Relaxed structures: amorphous In73Sn16Zn11 oxide

A learned potential made each cell by melting and quenching, and DFT then relaxed it at 0 K.

A cell of the glass, with its volume free (In28O58Sn6Zn4), relaxed in r2SCAN+rVV10:
96
Lattice="10.8328 0 0 0 10.8328 0 0 0 10.8328" pbc="T T T"
O 0.264 3.418 0.063
In 9.114 7.47 0.201
In 1.737 9.381 0.2
O 5.675 3.672 0.367
O 7.786 9.176 0.527
O 5.901 0.504 0.945
In 3.816 0.734 0.927
O 8.929 1.177 0.954
In 6.835 5.331 1.035
In 1.303 5.817 0.96
Zn 3.718 3.842 1.057
O 5.597 7.266 1.208
O 1.882 7.777 1.476
In 6.953 2.178 1.57
O 8.176 3.804 1.709
In 10.089 3.06 1.806
O 8.206 6.872 2.155
Sn 6.926 8.461 2.214
O 3.772 2.305 2.346
O 0.019 5.004 2.339
O 2.348 10.527 2.298
O 3.043 5.18 2.423
Zn 9.313 10.758 2.411
In 4.409 6.652 2.843
O 10.584 9.322 2.808
O 5.855 4.98 2.954
Sn 1.687 8.717 3.249
O 0.719 2.527 3.28
O 6.234 1.783 3.437
O 7.872 9.756 3.452
O 3.65 8.462 3.596
In 2.443 1.381 3.66
O 9.005 1.376 3.655
In 1.533 4.681 3.763
O 6.12 7.648 3.971
O 1.244 6.807 4.121
In 5.06 3.304 4.191
In 7.452 5.877 4.181
In 9.712 8.804 4.59
In 7.315 0.677 4.806
O 3.025 3.322 4.786
In 10.05 2.625 4.88
O 8.651 4.298 5.023
O 3.424 0.306 5.184
O 8.931 7.052 5.226
O 1.092 9.137 5.236
In 4.746 8.785 5.319
O 5.993 4.858 5.516
O 0.561 4.182 5.572
Zn 1.956 7.307 5.826
O 3.85 6.913 5.87
O 5.813 2.187 5.974
O 0.424 1.326 6.079
O 6.216 10.088 6.116
In 10.062 5.635 6.187
O 8.889 9.907 6.164
O 8.509 1.815 6.334
In 1.875 10.607 6.582
In 2.105 3.185 6.677
In 7.349 3.535 6.657
In 4.724 0.754 7.013
Sn 5.049 5.781 7.039
O 6.625 7.147 7.004
O 3.706 9.547 7.228
Sn 9.75 0.597 7.328
O 0.837 6.63 7.262
Sn 7.51 8.952 7.425
O 2.719 1.464 7.73
O 3.676 4.331 7.65
O 8.96 4.717 7.726
O 0.339 10.079 7.947
O 6.286 4.535 8.23
O 1.09 3.982 8.384
O 8.848 7.771 8.402
Zn 7.655 6.107 8.455
In 0.083 8.099 8.604
O 4.31 6.675 8.705
O 8.347 10.558 8.696
O 5.732 1.319 8.779
In 2.304 5.752 8.777
O 10.189 1.8 8.882
O 6.03 9.095 8.856
Sn 4.068 8.612 8.979
In 4.943 3.215 9.247
O 2.121 8.042 9.304
In 10.031 4.4 9.458
In 1.494 2.207 9.582
In 6.67 10.65 10.039
O 0.001 6.319 10.111
In 9.934 0.195 10.275
O 8.153 5.737 10.296
O 3.403 2.339 10.421
O 3.776 9.845 10.516
O 2.82 5.09 10.624
O 10.475 9.011 10.553
O 1.137 0.509 10.742

A cell of the glass, with its volume free (In28O59Sn6Zn5), relaxed in r2SCAN+rVV10:
98
Lattice="10.8534 0 0 0 10.8534 0 0 0 10.8534" pbc="T T T"
O 2.281 9.816 0.02
Zn 1.253 2.247 0.07
In 2.227 5.515 0.404
O 4.919 9.635 0.395
O 5.765 2.706 0.601
O 5.739 5.731 0.575
O 3.004 1.945 0.668
O 0.115 0.705 0.752
O 0.559 3.969 0.832
O 9.165 5.974 0.76
O 7.145 8.079 0.942
Zn 5.004 7.728 1.049
O 7.699 10.848 0.973
In 3.563 0.106 1.33
O 8.812 2.743 1.411
Zn 7.403 6.218 1.553
O 10.36 9.203 1.581
O 1.451 6.924 1.705
In 6.979 1.687 1.933
In 5.094 4.211 1.898
O 3.235 4.885 2.109
In 10.331 7.177 2.118
In 10.533 3.301 2.562
In 7.477 9.445 2.613
O 5.143 0.276 2.832
O 4.248 7.621 2.853
In 0.434 10.477 2.894
O 6.608 5.546 3.131
O 2.47 10.656 3.127
O 8.668 7.834 3.349
O 6.077 2.987 3.359
In 2.426 6.33 3.458
O 7.759 0.519 3.676
O 0.19 1.533 3.739
O 1.221 4.141 3.9
In 4.077 9.468 3.956
O 0.193 6.765 4.175
O 9.391 3.517 4.336
O 6.207 8.925 4.287
In 5.569 6.792 4.44
In 7.48 4.206 4.493
In 5.682 1.316 4.613
O 10.437 9.796 4.737
In 1.867 2.367 4.843
In 9.17 1.367 4.904
O 2.523 8.359 4.923
O 3.728 5.66 4.963
Sn 9.536 7.876 5.175
O 3.875 2.497 5.482
In 0.021 4.964 5.453
O 7.242 2.355 5.684
O 9.021 5.92 5.723
O 4.72 10.665 5.824
O 6.345 5.164 5.918
Zn 4.649 4.235 6.181
In 1.31 9.516 6.167
O 5.096 7.679 6.267
O 1.772 0.702 6.407
O 8.027 8.458 6.469
O 0.808 3.272 6.595
In 3.145 7.056 6.565
Sn 6.167 9.293 6.577
O 9.659 1.099 6.883
O 1.313 5.959 6.869
O 10.559 8.394 6.942
O 7.252 0.09 7.066
In 3.782 1.158 7.247
In 7.815 5.578 7.423
In 9.16 9.946 7.646
Sn 7.24 2.082 7.708
O 4.013 5.418 7.713
O 2.442 8.655 7.792
Sn 0.49 1.655 7.86
O 5.288 2.689 7.89
In 2.176 4.397 8.115
O 8.285 3.685 8.167
Zn 0.353 7.033 8.342
O 5.653 9.048 8.533
O 2.332 2.327 8.577
O 9.403 6.095 8.726
O 0.099 10.714 8.803
O 6.76 6.453 8.97
O 4.329 0.419 9.113
In 3.675 9.176 9.41
O 7.47 1.265 9.516
O 10.535 2.552 9.537
O 1.065 5.412 9.518
Sn 4.988 5.814 9.527
O 8.475 9.476 9.529
In 4.373 2.358 9.958
O 3.671 4.349 10.038
O 10.709 7.94 10.016
In 6.555 10.234 10.035
In 10.008 4.583 10.079
In 8.494 7.487 10.077
O 3.727 7.169 10.285
Sn 0.356 9.721 10.605
In 9.135 1.323 10.736

A cell of the glass, with its volume free (In30O63Sn7Zn4), relaxed in r2SCAN+rVV10:
104
Lattice="11.0157 0 0 0 11.0157 0 0 0 11.0157" pbc="T T T"
O 9.762 1.643 0.021
O 6.416 10.975 0.054
O 9.543 9.302 0.28
O 4.46 2.96 0.611
O 8.733 4.072 0.556
O 10.193 6.513 0.65
O 3.641 10.721 0.75
Sn 8.231 6.107 0.799
O 1.148 3.483 0.947
In 4.976 6.705 0.98
In 6.546 3.625 1.147
O 6.993 7.795 1.264
O 0.62 10.844 1.407
In 4.983 0.911 1.622
In 10.282 2.849 1.64
In 2.386 9.379 1.678
Sn 2.944 4.003 1.765
O 2.038 5.914 2.158
O 4.696 5 2.426
O 4.047 7.996 2.434
Sn 10.267 9.78 2.432
O 7.481 5.28 2.512
O 3.433 2.144 2.64
In 0.098 6.546 2.586
O 8.425 10.503 2.585
O 6.295 2.236 2.662
O 0.865 8.497 2.806
O 10.442 4.57 3.037
In 7.41 8.773 3.081
O 5.852 10.423 3.11
O 9.116 2.19 3.264
O 9.394 7.977 3.305
Zn 7.443 0.889 3.573
O 2.88 10.277 3.597
In 3.351 6.291 3.773
O 2.717 4.176 3.963
In 8.572 4.262 3.983
In 4.89 3.393 4.104
Sn 4.584 9.291 4.145
O 10.822 10.596 4.241
In 2.543 1.24 4.281
O 0.752 2.226 4.286
O 6.123 7.898 4.428
Zn 1.455 9.253 4.606
In 0.787 4.27 4.699
O 0.498 6.4 4.839
Sn 10.095 1.354 4.929
O 4.616 1.465 4.9
O 6.759 3.857 5.066
O 3.239 7.996 5.065
O 4.545 5.342 5.308
O 8.544 5.938 5.428
O 8.177 0.925 5.521
In 6.473 6.056 5.486
In 9.751 7.702 5.484
O 9.53 3.316 5.761
O 8.496 9.226 6.076
O 2.484 0.094 6.17
O 0.613 8.645 6.22
O 5.036 9.893 6.169
In 7.56 2.714 6.671
Sn 4.235 0.934 6.792
O 3.051 2.659 6.778
O 0.867 4.487 6.781
Zn 6.76 9.112 6.818
O 10.805 0.937 6.859
Zn 3.675 4.53 6.944
In 1.123 6.675 6.998
In 4.098 8.079 7.003
O 6.084 7.289 7.211
In 9.751 4.85 7.275
O 5.953 1.734 7.427
In 9.007 10.729 7.422
In 1.086 10.238 7.474
O 3.056 6.36 7.631
O 10.082 6.884 7.567
In 1.189 2.483 7.86
O 7.926 4.379 8.145
O 5.178 4.661 8.2
O 2.75 9.012 8.266
O 8.334 1.42 8.416
O 7.212 9.987 8.618
O 4.421 0.464 8.808
O 10.392 9.701 8.754
O 10.6 3.661 8.959
In 6.47 6.113 8.954
O 1.378 0.575 9.158
Sn 6.427 0.838 9.238
O 2.383 3.457 9.25
O 0.914 6.504 9.377
In 2.894 7.193 9.738
In 10.25 7.752 9.749
In 8.736 3.008 9.75
In 4.357 3.72 9.765
O 8.148 7.173 9.902
In 3.034 10.424 9.867
O 4.983 7.583 10.011
O 6.612 2.637 10.181
In 1.014 4.625 10.239
In 10.792 10.977 10.508
In 7.434 9.185 10.678
O 1.916 8.77 10.765
O 3.357 5.402 10.926
O 6.406 5.395 11.004

A cell of the glass, with its volume free (In28O58Sn6Zn4), relaxed in r2SCAN+rVV10:
96
Lattice="10.7104 0 0 0 10.7104 0 0 0 10.7104" pbc="T T T"
O 10.582 4.246 0.139
O 2.478 3.43 0.193
In 0.656 2.22 0.266
O 7.74 4.766 0.342
O 7.156 8.773 0.849
O 2.092 0.839 0.972
O 10.159 6.967 1.009
O 4.904 5.193 1.067
In 3.666 7.044 1.141
O 4.811 2.533 1.239
O 4.437 8.963 1.229
O 9.918 9.671 1.255
O 1.804 8.311 1.381
O 7.615 0.87 1.588
In 9.05 4.098 1.819
O 2.276 5.654 1.796
Sn 3.386 3.921 1.908
O 10.171 2.26 2.145
In 8.719 7.937 2.104
In 2.776 10.094 2.271
In 9.323 0.382 2.636
Sn 6.193 1.854 2.552
O 7.247 3.543 2.765
O 4.994 0.236 2.916
In 6.095 5.355 2.893
In 5.886 9.022 2.914
O 7.896 6.245 2.998
In 0.946 6.787 2.984
O 4.86 7.094 3.128
O 2.178 3.229 3.348
O 10.387 4.868 3.268
O 7.916 9.452 3.386
O 4.537 4.161 3.677
O 9.989 7.659 3.94
In 0.242 2.798 4.034
O 2.142 8.571 3.957
O 2.606 0.507 4.095
O 10.226 0.573 4.487
O 6.297 1.866 4.621
In 9.063 5.646 4.726
O 1.999 5.95 4.778
In 3.684 7.432 4.925
In 4.488 0.612 5.029
Sn 2.905 4.141 5.036
O 5.123 9.042 5.037
In 9.001 9.101 5.153
In 1.306 10.114 5.244
O 9.41 3.438 5.416
O 7.129 5.125 5.56
In 8.242 1.702 5.841
O 1.317 3.116 5.854
In 5.735 3.649 5.928
O 3.91 2.601 5.979
O 4.259 5.395 6.08
O 7.761 10.466 6.06
O 7.87 7.756 6.431
O 10.082 6.102 6.539
O 10.591 9.296 6.578
Zn 1.285 6.44 6.659
O 2.79 7.724 6.922
In 6.353 9.18 6.866
O 4.879 0.079 7.039
O 2.073 0.273 7.042
O 6.813 2.424 7.261
Sn 10.699 3.562 7.318
O 9.652 1.716 7.415
In 7.54 5.707 7.5
Zn 2.769 2.17 7.614
In 9.638 7.858 7.83
O 1.578 4.859 7.86
In 4.115 6.264 8.024
In 3.228 9.547 8.124
In 0.22 0.28 8.339
O 5.067 8.191 8.329
O 9.077 4.288 8.364
Sn 5.724 1.221 8.541
O 5.782 5.045 8.454
O 1.119 2.323 8.706
O 4.238 2.541 8.937
O 6.956 10.266 8.922
Zn 8.533 2.5 9.03
O 8.089 7.007 8.994
O 0.34 6.919 9.287
O 9.716 9.363 9.307
O 1.594 9.676 9.418
O 4.385 10.683 9.665
O 6.858 2.168 9.942
O 3.21 6.507 9.852
In 1.619 5.162 9.973
O 9.711 1.272 10.085
In 9.293 5.757 10.092
In 5.643 9.047 10.175
In 5.893 3.999 10.293
In 8.337 10.457 10.542
Zn 3.542 1.543 10.587
Sn 0.442 8.536 10.625

A cell of the glass, with its volume free (In28O59Sn6Zn5), relaxed in r2SCAN+rVV10:
98
Lattice="10.8857 0 0 0 10.8857 0 0 0 10.8857" pbc="T T T"
Zn 1.067 8.216 0.033
In 9.153 9.378 0.013
In 6.372 7.679 0.154
O 8.074 3.25 0.315
In 6.067 2.3 0.58
O 4.624 6.439 0.636
O 4.769 9.027 0.843
O 4.37 0.935 0.934
O 1.392 1.864 0.917
O 2.525 4.204 0.977
O 7.24 5.841 0.987
O 2.029 9.641 1.006
O 10.565 4.925 1.104
O 1.929 6.878 1.106
O 10.043 7.856 1.156
O 7.496 8.922 1.529
In 0.57 0.142 1.582
In 6.086 10.483 1.734
Sn 3.462 7.843 1.858
In 3.027 2.343 2.096
O 4.953 3.395 2.119
In 8.704 4.69 2.105
In 5.484 5.394 2.297
In 1.4 5.331 2.408
O 6.94 1.396 2.506
O 9.682 10.577 2.452
In 9.141 8.557 2.999
O 9.381 3.14 3.315
O 3.91 6.337 3.258
O 1.693 0.329 3.577
O 6.935 4.541 3.58
O 2.937 8.712 3.558
O 5.354 9.945 3.637
In 8.732 1.096 3.662
O 1.752 3.46 3.655
O 8.913 6.57 3.709
O 3.999 1.645 3.943
In 5.949 2.638 3.927
O 1.025 6.161 4.216
Sn 3.453 10.482 4.4
O 10.711 8.83 4.461
O 8.256 9.918 4.65
In 10.797 3.405 4.812
Zn 7.852 5.519 4.988
O 10.299 1.32 5.069
In 2.68 7.196 5.067
Sn 0.55 10.549 5.158
O 7.073 1.354 5.265
In 3.115 3.065 5.304
Sn 6.433 10.193 5.326
In 10.37 6.958 5.404
O 5.329 3.479 5.895
O 9.573 4.943 5.885
O 2.207 9.615 5.874
O 3.034 5.01 5.955
O 4.659 10.695 6.016
O 4.357 7.471 6.318
O 2.423 1.508 6.452
O 6.976 6.063 6.593
In 4.984 5.466 6.665
O 0.64 3.508 6.84
O 1.201 7.068 6.803
O 9.319 8.061 6.942
Zn 8.978 10.083 6.901
In 6.731 2.29 7.137
O 6.876 9.25 7.071
O 10.882 10.594 7.161
Zn 3.812 0.459 7.629
In 1.812 5.207 7.721
In 9.74 4.408 7.937
Sn 7.679 7.463 7.929
O 8.191 0.681 8.011
In 0.902 8.863 7.958
Sn 1.267 1.901 8.065
O 5.376 1.389 8.334
O 7.924 3.454 8.348
In 4.145 7.877 8.354
O 3.7 5.766 8.486
O 2.236 0.371 8.894
In 6.528 10.554 8.867
O 6.031 6.84 9.05
O 4.648 9.769 8.996
O 10.534 2.574 9.142
O 2.312 3.405 9.07
O 8.677 6.032 9.102
O 0.337 5.277 9.263
O 2.408 8.415 9.341
O 10.552 8.333 9.56
O 7.625 8.788 9.597
In 8.808 1.631 9.89
In 7.202 4.79 9.911
O 5.448 3.769 10.121
In 3.728 4.833 10.32
Zn 10.152 6.488 10.471
In 3.337 10.44 10.498
O 10.147 0.244 10.681
In 0.791 3.584 10.693
O 7.057 0.526 10.752

A cell of the glass, with its volume free (In28O58Sn6Zn4), relaxed in r2SCAN+rVV10:
96
Lattice="10.8782 0 0 0 10.8782 0 0 0 10.8782" pbc="T T T"
O 9.638 2.403 0.021
In 10.753 0.622 0.106
O 5.609 2.038 0.139
In 5.157 8.395 0.134
O 9.083 10.19 0.06
In 10.284 5.461 0.262
Sn 1.35 7.975 0.326
O 8.212 4.982 0.532
In 3.093 5.229 0.602
O 2.95 2.921 0.707
O 5.261 4.857 0.849
O 7.078 7.515 0.824
In 7.34 0.422 0.867
O 10.338 7.435 0.88
O 1.167 9.918 1.053
In 8.893 8.601 1.72
O 0.282 4.389 1.756
O 2.251 6.903 1.813
In 4.765 3.024 1.958
O 0.14 1.293 2.053
O 7.809 1.975 2.089
Zn 1.652 2.678 2.115
In 9.645 2.944 2.128
In 6.879 5.706 2.118
O 4.65 9.059 2.057
O 7.439 9.896 2.428
O 3.267 4.537 2.647
Zn 3.446 7.816 3.073
Sn 0.952 10.505 3.07
O 2.514 1.15 3.199
O 5.376 1.512 3.237
O 8.345 6.955 3.187
In 4.14 10.718 3.219
O 10.151 9.415 3.302
O 6.135 4.081 3.397
In 1.415 5.334 3.369
O 5.406 6.772 3.376
In 6.44 8.567 3.654
O 0.827 3.283 3.925
O 2.425 9.367 3.865
Sn 7.151 2.295 3.985
O 8.851 3.447 4.004
In 4.453 5.224 4.445
O 2.768 6.598 4.539
O 5.254 9.872 4.721
O 0.027 5.852 4.835
O 0.462 0.494 4.924
O 8.055 0.759 4.984
O 3.388 3.478 5.013
Sn 9.197 6.96 5.014
Sn 1.909 2.017 5.076
In 9.538 10.158 5.214
O 7.787 8.444 5.352
In 10.131 3.872 5.575
In 1.546 7.654 5.867
O 10.445 8.293 5.915
O 6.624 2.8 5.975
O 8.63 5.42 6.131
O 3.344 1.079 6.197
In 4.141 9.991 6.403
In 4.601 2.799 6.457
O 5.091 5.09 6.54
O 0.984 3.063 6.577
Zn 6.992 4.733 6.71
O 2.31 9.27 6.947
In 7.743 1.242 7.017
O 5.033 8.152 7.088
O 9.337 2.651 7.309
In 6.966 8.876 7.256
O 8.775 10.27 7.279
O 2.179 6.319 7.386
O 5.889 10.81 7.471
Zn 0.205 1.881 7.903
In 4.188 6.442 7.994
O 4.77 2.53 8.48
In 1.122 5.034 8.542
O 7.153 4.619 8.731
O 8.184 7.954 8.66
In 2.121 9.785 8.914
O 0.37 0.271 8.96
In 9.644 9.412 8.975
O 7.41 1.605 9.075
O 9.931 5.137 9.099
Sn 5.517 0.786 9.31
O 1.015 3.081 9.273
In 8.782 3.327 9.28
O 3.471 0.426 9.399
O 3.576 4.682 9.397
O 0.541 8.476 9.383
In 2.889 2.444 9.576
O 5.466 6.806 9.615
In 5.578 3.971 9.879
In 7.544 6.447 9.882
O 3.136 8.411 10.249
O 1.401 5.974 10.436
O 6.143 10.151 10.427
